Relaxed structures from a DFT study of Mn substituting for Cu at the (101)[010] symmetric tilt grain boundary in θ-CuAl2

They can include metastable forms and reference structures, such as a clean host or a free molecule. Learned potentials proposed many of the starting structures, and made any amorphous part.

A slab (112 Al and 56 Cu atoms), relaxed in r2SCAN with the first 28 atoms held:
168
Lattice="9.0021 -3.8423 0 6.0014 7.6847 0 0 0 38.04" pbc="T T F"
Cu 5.957 0.001 16.125
Cu 11.958 0.001 16.125
Cu 8.958 3.843 16.125
Cu 14.96 3.843 16.125
Al 8.061 -1.443 16.526
Al 5.061 2.399 16.526
Al 11.062 2.399 16.526
Al 8.061 6.241 16.526
Cu 6.03 -1.553 18.077
Al 4.078 0.04 18.078
Al 10.079 0.041 18.078
Al 1.004 0.894 18.084
Al 7.005 0.895 18.084
Cu 3.03 2.289 18.077
Cu 9.031 2.29 18.077
Al 7.079 3.883 18.078
Al 13.08 3.883 18.078
Al 4.005 4.737 18.084
Al 10.006 4.737 18.084
Cu 6.03 6.132 18.077
Al 8.042 -1.456 19.645
Al 5.041 2.386 19.645
Al 11.043 2.386 19.645
Al 8.042 6.228 19.645
Cu 5.951 -0.002 20.035
Cu 11.953 -0.001 20.035
Cu 8.952 3.841 20.035
Cu 14.954 3.84 20.035
Al 7.331 -2.057 6.475
Al 4.316 1.725 6.508
Al 7.414 5.719 6.482
Al 10.243 1.561 6.624
Cu 5.983 -0.02 6.763
Cu 3.018 3.8 6.78
Cu 14.939 3.85 6.766
Al 10.016 -1.54 7.119
Al 3.961 -1.458 7.196
Al 6.974 2.237 7.249
Al 12.939 2.296 7.171
Al 8.045 -0.088 8.297
Al 1.943 -0.013 8.35
Al 5.032 3.788 8.282
Al 10.947 3.775 8.319
Cu 5.979 -1.628 8.635
Cu 9.009 2.245 8.609
Cu 6.002 6.081 8.632
Cu 3.012 2.228 8.671
Al 8.017 4.513 8.87
Al 7.996 -3.125 8.997
Al 5.033 0.7 9.028
Al 11.058 0.69 9.087
Al 3.944 -1.667 10.178
Al 9.953 -1.655 10.186
Al 6.987 2.216 10.172
Al 12.977 2.228 10.184
Cu 2.99 0.685 10.537
Cu 8.983 0.689 10.521
Cu 5.994 4.547 10.505
Cu 11.982 4.541 10.535
Al 6.953 -0.809 10.845
Al 9.944 3.041 10.845
Al 3.948 3.048 10.86
Al 6.938 6.887 10.866
Al 5.031 0.679 12.045
Al 8.036 4.526 12.026
Al 8.024 -3.152 12.051
Al 11.018 0.694 12.054
Cu 2.986 -0.817 12.398
Cu 8.985 -0.809 12.403
Cu 5.988 3.034 12.377
Cu 11.986 3.034 12.401
Al 2.021 1.536 12.718
Al 8.032 1.539 12.717
Al 5.026 5.38 12.708
Al 11.035 5.381 12.728
Al 6.942 -0.811 13.914
Al 3.945 3.03 13.908
Al 9.942 3.027 13.911
Al 6.941 6.873 13.904
Cu 8.984 -2.309 14.273
Cu 5.981 1.535 14.262
Cu 11.989 1.532 14.27
Cu 8.984 5.372 14.265
Al 3.95 0.02 14.593
Al 9.948 0.023 14.597
Al 6.954 3.86 14.579
Al 12.954 3.862 14.594
Al 2.084 1.532 15.721
Al 8.08 1.536 15.718
Al 5.09 5.369 15.717
Al 11.085 5.374 15.721
Al 11.079 5.378 20.45
Al 2.077 1.534 20.451
Al 8.079 1.534 20.453
Al 5.08 5.374 20.451
Al 3.946 0.029 21.58
Al 9.948 0.026 21.575
Al 6.948 3.868 21.579
Al 12.946 3.873 21.577
Cu 8.982 -2.31 21.893
Cu 5.981 1.533 21.896
Cu 11.984 1.535 21.892
Cu 8.982 5.378 21.893
Al 6.941 -0.814 22.246
Al 3.94 3.03 22.249
Al 9.944 3.034 22.247
Al 6.944 6.875 22.253
Al 2.035 1.531 23.44
Al 8.031 1.533 23.428
Al 5.031 5.376 23.439
Al 11.033 5.379 23.442
Cu 2.989 -0.813 23.78
Cu 8.987 -0.818 23.773
Cu 5.983 3.03 23.78
Cu 11.987 3.035 23.775
Al 8.036 -3.157 24.126
Al 5.036 0.682 24.126
Al 11.037 0.684 24.111
Al 8.029 4.534 24.121
Al 6.948 -0.812 25.319
Al 3.949 3.03 25.32
Al 9.949 3.044 25.296
Al 6.955 6.877 25.317
Cu 8.984 0.689 25.624
Cu 5.986 4.538 25.649
Cu 2.992 0.684 25.653
Cu 11.993 4.538 25.651
Al 3.954 -1.656 26.001
Al 9.952 -1.659 25.987
Al 6.943 2.19 25.982
Al 12.965 2.208 25.984
Al 11.078 0.677 27.084
Al 8.043 -3.134 27.182
Al 5.044 0.695 27.189
Al 8.034 4.538 27.183
Cu 6.005 -1.652 27.536
Cu 2.995 2.185 27.523
Cu 8.987 2.207 27.468
Cu 6.002 6.042 27.519
Al 2.044 -0.158 27.874
Al 8.035 -0.143 27.851
Al 5.031 3.696 27.863
Al 11.032 3.686 27.852
Al 6.955 2.202 29.039
Al 3.987 -1.669 29.067
Al 9.981 -1.622 29.076
Al 12.985 2.202 29.069
Cu 5.999 -0.109 29.407
Cu 3.002 3.716 29.398
Cu 8.977 3.682 29.408
Cu 6.003 7.581 29.386
Al 10.054 1.358 29.489
Al 3.944 1.39 29.734
Al 6.972 5.264 29.73
Al 7.008 -2.394 29.764
Al 1.973 -0.095 30.934
Al 7.969 -0.02 30.948
Al 4.925 3.783 30.927
Al 11.042 3.797 30.877
Cu 9.041 -2.334 31.293
Cu 5.941 1.482 31.288
Cu 11.995 1.518 31.325
Cu 9.016 5.29 31.29
Al 13.722 3.261 31.548
Al 4.646 -0.595 31.566
Al 10.574 -0.445 31.607
Al 7.478 3.36 31.609
Cu 9.476 1.943 31.702
